Relaxed structures from a DFT study of Cu(CH3N(CH3)CH2CH(CH2)O)(dmap) adsorbed on Al-terminated θ-CuAl2(001)

They can include metastable forms and reference structures, such as a clean host or a free molecule. Learned potentials proposed many of the starting structures, and made any amorphous part.

A slab (Al80C10Cu31H23N2O2), relaxed in rev-vdW-DF2 with the first 60 atoms held:
148
Lattice="13.5152 0 0 0 13.5152 0 0 0 25" pbc="T T F"
Al 2.275 0.068 6
Al 5.474 0.428 6
Al 13.447 2.275 6
Al 3.131 2.635 6
Al 7.681 2.771 6
Al 10.88 3.131 6
Al 5.338 4.978 6
Al 8.537 5.338 6
Al 13.087 5.474 6
Al 2.771 5.834 6
Al 10.744 7.681 6
Al 0.428 8.041 6
Al 4.978 8.177 6
Al 8.177 8.537 6
Al 2.635 10.384 6
Al 5.834 10.744 6
Al 10.384 10.88 6
Al 0.068 11.24 6
Al 8.041 13.087 6
Al 11.24 13.447 6
Cu 0 0 7.218
Cu 9.461 1.352 7.218
Cu 5.406 2.703 7.218
Cu 1.352 4.055 7.218
Cu 10.812 5.406 7.218
Cu 6.758 6.758 7.218
Cu 2.703 8.109 7.218
Cu 12.164 9.461 7.218
Cu 8.109 10.812 7.218
Cu 4.055 12.164 7.218
Al 3.987 0.924 8.435
Al 7.186 1.284 8.435
Al 11.736 1.419 8.435
Al 1.419 1.779 8.435
Al 9.393 3.627 8.435
Al 12.591 3.987 8.435
Al 3.627 4.122 8.435
Al 6.826 4.482 8.435
Al 1.284 6.33 8.435
Al 4.482 6.69 8.435
Al 9.033 6.826 8.435
Al 12.232 7.186 8.435
Al 6.69 9.033 8.435
Al 9.889 9.393 8.435
Al 0.924 9.529 8.435
Al 4.122 9.889 8.435
Al 12.096 11.736 8.435
Al 1.779 12.096 8.435
Al 6.33 12.232 8.435
Al 9.529 12.591 8.435
Cu 0 0 9.653
Cu 9.461 1.352 9.653
Cu 5.406 2.703 9.653
Cu 1.352 4.055 9.653
Cu 10.812 5.406 9.653
Cu 6.758 6.758 9.653
Cu 2.703 8.109 9.653
Cu 12.164 9.461 9.653
Cu 8.109 10.812 9.653
Cu 4.055 12.164 9.653
Al 2.284 0.091 10.784
Al 13.384 2.301 10.758
Al 3.128 2.644 10.797
Al 7.702 2.796 10.842
Al 8.528 5.292 10.791
Al 13.094 5.501 10.8
Al 2.818 5.822 10.796
Al 10.742 7.672 10.814
Al 0.425 8.03 10.818
Al 4.995 8.214 10.799
Al 8.216 8.519 10.783
Al 2.628 10.402 10.805
Al 5.846 10.766 10.814
Al 10.39 10.87 10.818
Al 0.091 11.223 10.801
Al 11.217 13.404 10.785
Al 5.52 0.409 10.865
Al 10.819 3.142 10.854
Al 5.361 4.968 10.874
Al 8.011 13.078 10.873
Cu 5.449 2.723 12.099
Cu 1.361 4.074 12.099
Cu 10.81 5.373 12.138
Cu 6.755 6.723 12.117
Cu 2.704 8.115 12.116
Cu 12.173 9.446 12.123
Cu 8.125 10.79 12.11
Cu 4.096 12.189 12.148
Cu 0.006 13.494 12.088
Cu 9.451 1.352 12.168
Al 3.829 0.988 12.994
Al 11.779 1.444 12.993
Al 1.353 1.801 13.047
Al 12.602 3.921 13.026
Al 9.045 6.838 13.029
Al 6.675 8.981 13.048
Al 7.191 1.222 13.105
Al 1.258 6.344 13.08
Al 4.444 6.625 13.066
Al 12.277 7.161 13.085
Al 9.888 9.319 13.09
Al 0.952 9.599 13.075
Al 4.151 9.856 13.057
Al 12.116 11.721 13.099
Al 1.789 12.088 13.082
Al 9.642 12.536 13.051
Al 3.58 4.13 13.173
Al 9.443 3.615 13.337
Al 6.909 4.491 13.255
Al 6.223 11.753 13.394
Cu 5.08 2.59 14.527
O 6.773 1.072 14.835
O 6.459 4.317 14.998
C 6.661 12.173 15.331
H 8.216 6.412 15.433
H 7.734 11.929 15.434
H 4.302 13.316 15.386
H 9.743 1.427 15.647
H 11.33 2.253 15.598
N 9.653 3.551 15.627
H 2.519 1.225 15.712
H 11.525 4.53 15.662
H 10.132 5.629 15.7
C 6.407 0.085 15.8
C 10.319 2.283 16.026
H 6.118 11.461 15.978
H 7.89 2.571 16.146
C 10.514 4.672 16.071
C 4.927 0.243 16.183
C 7.233 4.585 16.157
C 7.596 6.061 16.274
H 6.673 6.659 16.259
N 4.488 1.649 16.359
C 8.348 3.545 16.372
C 3.027 1.679 16.574
H 7.023 0.295 16.702
H 2.693 2.721 16.666
H 6.573 4.38 17.022
H 10.39 2.221 17.129
H 4.735 13.186 17.115
H 10.569 4.697 17.176
H 8.136 6.266 17.212
H 6.219 2.214 17.442
H 2.759 1.124 17.494
C 5.13 2.238 17.547
H 8.612 3.563 17.451
H 4.798 3.278 17.658
H 4.849 1.674 18.458

A slab (Al80C10Cu31H23N2O2), relaxed in rev-vdW-DF2 with the first 60 atoms held:
148
Lattice="13.5152 0 0 0 13.5152 0 0 0 25" pbc="T T F"
Al 2.275 0.068 6
Al 5.474 0.428 6
Al 13.447 2.275 6
Al 3.131 2.635 6
Al 7.681 2.771 6
Al 10.88 3.131 6
Al 5.338 4.978 6
Al 8.537 5.338 6
Al 13.087 5.474 6
Al 2.771 5.834 6
Al 10.744 7.681 6
Al 0.428 8.041 6
Al 4.978 8.177 6
Al 8.177 8.537 6
Al 2.635 10.384 6
Al 5.834 10.744 6
Al 10.384 10.88 6
Al 0.068 11.24 6
Al 8.041 13.087 6
Al 11.24 13.447 6
Cu 0 0 7.218
Cu 9.461 1.352 7.218
Cu 5.406 2.703 7.218
Cu 1.352 4.055 7.218
Cu 10.812 5.406 7.218
Cu 6.758 6.758 7.218
Cu 2.703 8.109 7.218
Cu 12.164 9.461 7.218
Cu 8.109 10.812 7.218
Cu 4.055 12.164 7.218
Al 3.987 0.924 8.435
Al 7.186 1.284 8.435
Al 11.736 1.419 8.435
Al 1.419 1.779 8.435
Al 9.393 3.627 8.435
Al 12.591 3.987 8.435
Al 3.627 4.122 8.435
Al 6.826 4.482 8.435
Al 1.284 6.33 8.435
Al 4.482 6.69 8.435
Al 9.033 6.826 8.435
Al 12.232 7.186 8.435
Al 6.69 9.033 8.435
Al 9.889 9.393 8.435
Al 0.924 9.529 8.435
Al 4.122 9.889 8.435
Al 12.096 11.736 8.435
Al 1.779 12.096 8.435
Al 6.33 12.232 8.435
Al 9.529 12.591 8.435
Cu 0 0 9.653
Cu 9.461 1.352 9.653
Cu 5.406 2.703 9.653
Cu 1.352 4.055 9.653
Cu 10.812 5.406 9.653
Cu 6.758 6.758 9.653
Cu 2.703 8.109 9.653
Cu 12.164 9.461 9.653
Cu 8.109 10.812 9.653
Cu 4.055 12.164 9.653
Al 5.291 4.971 10.743
Al 13.119 5.515 10.745
Al 2.25 0.105 10.77
Al 3.122 2.649 10.799
Al 7.675 2.763 10.809
Al 8.54 5.303 10.784
Al 2.775 5.838 10.789
Al 10.744 7.663 10.836
Al 0.451 8.027 10.822
Al 4.977 8.195 10.824
Al 8.21 8.521 10.811
Al 2.634 10.384 10.822
Al 5.82 10.735 10.813
Al 10.395 10.913 10.793
Al 0.105 11.234 10.801
Al 8.009 13.096 10.789
Al 11.246 13.469 10.811
Al 5.467 0.427 10.855
Al 13.461 2.296 10.875
Al 10.955 3.096 10.853
Cu 13.479 0.039 12.146
Cu 9.485 1.347 12.126
Cu 1.453 4.099 12.1
Cu 10.834 5.345 12.122
Cu 6.77 6.762 12.104
Cu 12.191 9.426 12.128
Cu 8.099 10.776 12.114
Cu 4.04 12.201 12.143
Cu 5.351 2.674 12.161
Cu 2.71 8.067 12.156
Al 4.481 6.433 12.932
Al 3.606 1.004 12.973
Al 9.286 3.629 13.034
Al 6.835 4.473 13.005
Al 12.42 7.125 13.011
Al 12.043 11.672 13.035
Al 7.187 1.24 13.09
Al 12.752 4.163 13.107
Al 9.049 6.82 13.076
Al 6.612 9.038 13.076
Al 9.882 9.31 13.08
Al 0.979 9.59 13.095
Al 4.143 9.904 13.103
Al 1.755 12.099 13.093
Al 6.351 12.267 13.088
Al 9.487 12.525 13.06
Al 1.086 1.952 13.346
Al 3.626 3.929 13.429
Al 11.505 0.827 13.463
Al 1.704 6.202 13.46
O 13.275 2.961 14.475
Cu 13.119 5.893 14.906
H 10.807 3.734 15.277
O 1.684 6.123 15.272
C 11.825 1.214 15.425
H 4.739 1.775 15.537
H 6.046 3.635 15.588
H 5.394 5.292 15.616
H 4.235 6.967 15.608
C 12.547 2.535 15.672
N 3.94 3.733 15.699
H 10.303 5.899 15.707
H 12.441 0.368 15.774
H 2.996 1.836 15.913
H 10.874 1.166 15.981
C 5.275 4.285 16.027
C 3.967 2.306 16.113
C 11.539 3.603 16.095
H 1.953 3.82 16.32
N 12.055 4.956 16.439
C 2.508 5.871 16.394
H 13.323 2.423 16.453
C 2.878 4.382 16.527
C 3.607 6.925 16.511
C 10.883 5.844 16.639
H 3.133 7.911 16.617
H 11.225 6.855 16.899
H 10.983 3.211 16.971
H 5.415 4.312 17.125
H 4.204 2.231 17.191
H 1.867 6.013 17.289
H 4.25 6.748 17.387
H 10.238 5.456 17.452
H 0.18 4.249 17.582
H 3.149 4.206 17.59
C 12.823 4.902 17.697
H 13.165 5.912 17.958
H 12.193 4.513 18.521

A slab (Al80C10Cu31H23N2O2), relaxed in rev-vdW-DF2 with the first 60 atoms held:
148
Lattice="13.5152 0 0 0 13.5152 0 0 0 25" pbc="T T F"
Al 2.275 0.068 6
Al 5.474 0.428 6
Al 13.447 2.275 6
Al 3.131 2.635 6
Al 7.681 2.771 6
Al 10.88 3.131 6
Al 5.338 4.978 6
Al 8.537 5.338 6
Al 13.087 5.474 6
Al 2.771 5.834 6
Al 10.744 7.681 6
Al 0.428 8.041 6
Al 4.978 8.177 6
Al 8.177 8.537 6
Al 2.635 10.384 6
Al 5.834 10.744 6
Al 10.384 10.88 6
Al 0.068 11.24 6
Al 8.041 13.087 6
Al 11.24 13.447 6
Cu 0 0 7.218
Cu 9.461 1.352 7.218
Cu 5.406 2.703 7.218
Cu 1.352 4.055 7.218
Cu 10.812 5.406 7.218
Cu 6.758 6.758 7.218
Cu 2.703 8.109 7.218
Cu 12.164 9.461 7.218
Cu 8.109 10.812 7.218
Cu 4.055 12.164 7.218
Al 3.987 0.924 8.435
Al 7.186 1.284 8.435
Al 11.736 1.419 8.435
Al 1.419 1.779 8.435
Al 9.393 3.627 8.435
Al 12.591 3.987 8.435
Al 3.627 4.122 8.435
Al 6.826 4.482 8.435
Al 1.284 6.33 8.435
Al 4.482 6.69 8.435
Al 9.033 6.826 8.435
Al 12.232 7.186 8.435
Al 6.69 9.033 8.435
Al 9.889 9.393 8.435
Al 0.924 9.529 8.435
Al 4.122 9.889 8.435
Al 12.096 11.736 8.435
Al 1.779 12.096 8.435
Al 6.33 12.232 8.435
Al 9.529 12.591 8.435
Cu 0 0 9.653
Cu 9.461 1.352 9.653
Cu 5.406 2.703 9.653
Cu 1.352 4.055 9.653
Cu 10.812 5.406 9.653
Cu 6.758 6.758 9.653
Cu 2.703 8.109 9.653
Cu 12.164 9.461 9.653
Cu 8.109 10.812 9.653
Cu 4.055 12.164 9.653
Al 2.248 0.109 10.791
Al 13.433 2.275 10.769
Al 3.13 2.625 10.803
Al 7.706 2.799 10.765
Al 10.931 3.12 10.77
Al 5.337 4.957 10.835
Al 8.542 5.333 10.823
Al 13.09 5.485 10.83
Al 2.8 5.815 10.812
Al 10.72 7.693 10.81
Al 0.407 8.03 10.809
Al 4.979 8.206 10.809
Al 8.185 8.547 10.821
Al 2.567 10.389 10.757
Al 5.823 10.753 10.785
Al 10.368 10.936 10.833
Al 0.029 11.242 10.829
Al 5.525 0.385 10.902
Al 8.042 13.1 10.867
Al 11.247 13.455 10.88
Cu 13.457 0.008 12.145
Cu 9.556 1.373 12.066
Cu 1.36 4.078 12.103
Cu 10.834 5.406 12.124
Cu 6.754 6.745 12.145
Cu 2.686 8.082 12.108
Cu 12.128 9.478 12.122
Cu 3.986 12.18 12.075
Cu 5.461 2.612 12.197
Cu 8.069 10.867 12.162
Al 3.758 0.972 13.017
Al 12.56 3.797 12.987
Al 1.719 12.001 12.992
Al 1.294 1.842 13.126
Al 9.421 3.627 13.07
Al 3.636 4.093 13.11
Al 6.918 4.438 13.092
Al 1.216 6.346 13.08
Al 4.444 6.592 13.074
Al 9.057 6.855 13.105
Al 12.257 7.198 13.098
Al 6.582 9.027 13.051
Al 9.847 9.355 13.074
Al 0.905 9.522 13.101
Al 4.03 9.868 13.052
Al 11.941 11.738 13.118
Al 7.407 1.422 13.188
Al 6.03 11.754 13.331
Al 9.284 12.738 13.319
Al 11.652 1.316 13.438
O 8.033 0.181 14.49
H 5.298 0.012 15.053
C 5.95 12.639 15.145
O 11.415 1.105 15.235
H 8.123 11.096 15.249
Cu 10.934 12.53 15.177
H 0.461 13.389 15.208
C 7.33 13.062 15.607
H 13.264 1.924 15.7
H 0.763 11.751 15.829
H 11.595 3.715 15.932
H 5.461 11.971 15.874
C 8.06 11.813 16.086
C 0.554 12.79 16.123
C 12.296 1.683 16.195
H 9.831 9.942 16.192
H 7.292 0.309 16.407
N 9.419 11.966 16.648
C 11.708 2.979 16.741
H 1.414 13.174 16.715
H 7.414 11.35 16.863
N 12.825 12.839 16.898
C 9.85 10.613 17.064
H 10.712 2.788 17.172
C 12.559 0.701 17.339
H 9.211 0.379 17.499
H 12.357 3.414 17.518
H 10.87 10.645 17.459
H 13.158 10.935 17.739
H 9.17 10.207 17.84
C 9.355 12.854 17.821
H 13.417 1.085 17.936
H 11.684 0.685 18.004
C 13 11.972 18.068
H 10.289 12.787 18.386
H 8.523 12.56 18.492
H 12.12 12.01 18.723
H 0.367 12.282 18.667

A slab (Al80C10Cu31H23N2O2), relaxed in rev-vdW-DF2 with the first 60 atoms held:
148
Lattice="13.5152 0 0 0 13.5152 0 0 0 25" pbc="T T F"
Al 2.275 0.068 6
Al 5.474 0.428 6
Al 13.447 2.275 6
Al 3.131 2.635 6
Al 7.681 2.771 6
Al 10.88 3.131 6
Al 5.338 4.978 6
Al 8.537 5.338 6
Al 13.087 5.474 6
Al 2.771 5.834 6
Al 10.744 7.681 6
Al 0.428 8.041 6
Al 4.978 8.177 6
Al 8.177 8.537 6
Al 2.635 10.384 6
Al 5.834 10.744 6
Al 10.384 10.88 6
Al 0.068 11.24 6
Al 8.041 13.087 6
Al 11.24 13.447 6
Cu 0 0 7.218
Cu 9.461 1.352 7.218
Cu 5.406 2.703 7.218
Cu 1.352 4.055 7.218
Cu 10.812 5.406 7.218
Cu 6.758 6.758 7.218
Cu 2.703 8.109 7.218
Cu 12.164 9.461 7.218
Cu 8.109 10.812 7.218
Cu 4.055 12.164 7.218
Al 3.987 0.924 8.435
Al 7.186 1.284 8.435
Al 11.736 1.419 8.435
Al 1.419 1.779 8.435
Al 9.393 3.627 8.435
Al 12.591 3.987 8.435
Al 3.627 4.122 8.435
Al 6.826 4.482 8.435
Al 1.284 6.33 8.435
Al 4.482 6.69 8.435
Al 9.033 6.826 8.435
Al 12.232 7.186 8.435
Al 6.69 9.033 8.435
Al 9.889 9.393 8.435
Al 0.924 9.529 8.435
Al 4.122 9.889 8.435
Al 12.096 11.736 8.435
Al 1.779 12.096 8.435
Al 6.33 12.232 8.435
Al 9.529 12.591 8.435
Cu 0 0 9.653
Cu 9.461 1.352 9.653
Cu 5.406 2.703 9.653
Cu 1.352 4.055 9.653
Cu 10.812 5.406 9.653
Cu 6.758 6.758 9.653
Cu 2.703 8.109 9.653
Cu 12.164 9.461 9.653
Cu 8.109 10.812 9.653
Cu 4.055 12.164 9.653
Al 2.288 0.088 10.773
Al 5.496 0.458 10.771
Al 3.145 2.606 10.785
Al 7.686 2.786 10.828
Al 10.901 3.116 10.805
Al 8.519 5.306 10.812
Al 13.097 5.481 10.811
Al 2.808 5.808 10.788
Al 10.721 7.705 10.809
Al 0.41 8.03 10.806
Al 4.983 8.186 10.8
Al 8.183 8.537 10.82
Al 2.588 10.399 10.79
Al 5.816 10.709 10.779
Al 10.374 10.915 10.772
Al 8.062 13.114 10.822
Al 11.225 13.441 10.768
Al 13.451 2.257 10.873
Al 5.373 4.963 10.861
Al 0.028 11.261 10.879
Cu 9.441 1.325 12.106
Cu 1.339 3.996 12.142
Cu 10.832 5.44 12.098
Cu 2.674 8.113 12.103
Cu 12.133 9.517 12.146
Cu 8.125 10.863 12.134
Cu 4.043 12.191 12.123
Cu 13.5 0.007 12.166
Cu 5.426 2.724 12.17
Cu 6.752 6.739 12.154
Al 6.372 12.422 12.822
Al 1.796 1.63 13.035
Al 9.367 3.699 13.014
Al 4.405 6.656 13.032
Al 9.057 6.898 13.05
Al 11.672 11.892 13.027
Al 1.759 12.035 13.045
Al 11.684 1.424 13.113
Al 12.541 3.913 13.079
Al 3.593 4.146 13.077
Al 1.238 6.311 13.066
Al 12.279 7.21 13.078
Al 6.642 9.077 13.065
Al 9.858 9.408 13.11
Al 0.92 9.559 13.09
Al 4.142 9.872 13.056
Al 7.265 1.518 13.278
Al 4.375 0.807 13.47
Al 6.512 4.65 13.496
Al 9.113 12.771 13.615
Cu 8.184 3.553 14.984
O 7.287 1.604 15.072
O 6.268 4.536 15.289
H 6.095 12.319 15.281
H 3.756 12.052 15.519
N 4.774 0.397 15.637
C 8.574 13.078 15.587
H 7.311 7.018 15.658
H 5.56 7.175 15.831
H 2.703 13.477 15.767
C 7.376 0.472 15.927
H 9.485 0.002 16.036
C 3.662 13.014 16.041
C 6.047 13.186 15.965
H 5.41 2.379 16.062
H 9.075 6.227 16.112
H 8.447 12.088 16.066
H 3.649 2.087 16.206
C 6.462 6.766 16.31
C 4.647 1.667 16.398
H 10.486 5.184 16.354
C 6.301 5.26 16.504
C 9.515 5.477 16.775
N 8.65 4.282 16.862
H 7.509 0.881 16.95
H 5.323 5.11 17.011
H 5.942 12.772 16.987
H 3.689 12.844 17.133
H 10.301 3.014 17.207
H 6.594 7.275 17.278
H 4.75 1.469 17.482
C 7.321 4.587 17.454
C 9.344 3.269 17.683
H 6.891 3.616 17.746
H 8.731 2.362 17.753
H 9.668 5.92 17.779
H 7.44 5.194 18.375
H 9.541 3.651 18.704
